Relaxed structures from a DFT study of gaseous SnMe2F2; name: difluorodimethyltin

They can include metastable forms and fragments. An ion may have rearranged or come apart. Learned potentials proposed many of the starting structures.

The neutral form of SnMe2F2 (2 C, 2 F, 6 H and 1 Sn atoms, singlet), relaxed in ωB97X-D3(BJ):
11
pbc="F F F"
Sn 0.288 -0.437 0.183
C -1.283 -0.836 -1.162
H -2.23 -0.49 -0.748
H -1.328 -1.914 -1.318
H -1.097 -0.34 -2.114
C 0.872 1.453 0.906
H 1.192 2.088 0.08
H 1.705 1.308 1.594
H 0.044 1.928 1.433
F -0.03 -1.536 1.73
F 1.867 -1.224 -0.585

The cation of SnMe2F2 (2 C, 2 F, 6 H and 1 Sn atoms, charge +1, doublet), relaxed in ωB97X-D3(BJ):
11
pbc="F F F"
Sn 0.496 -0.531 0.465
C -1.308 -0.782 -1.158
H -2.019 -1.202 -0.448
H -0.745 -1.466 -1.792
H -1.462 0.236 -1.507
C 0.88 1.521 0.747
H 1.223 1.928 -0.202
H 1.66 1.57 1.509
H -0.041 1.988 1.091
F -0.351 -1.595 1.756
F 1.666 -1.667 -0.461

The anion of SnMe2F2 (2 C, 2 F, 6 H and 1 Sn atoms, charge -1, doublet), relaxed in ωB97X-D3(BJ):
11
pbc="F F F"
Sn 0.523 -0.79 0.347
C -1.137 -0.866 -1.039
H -2.039 -0.519 -0.529
H -1.301 -1.884 -1.399
H -0.913 -0.222 -1.893
C 0.857 1.287 0.853
H 1.078 1.842 -0.062
H 1.698 1.392 1.542
H -0.043 1.683 1.33
F -0.681 -1.139 2.017
F 1.958 -0.784 -1.169
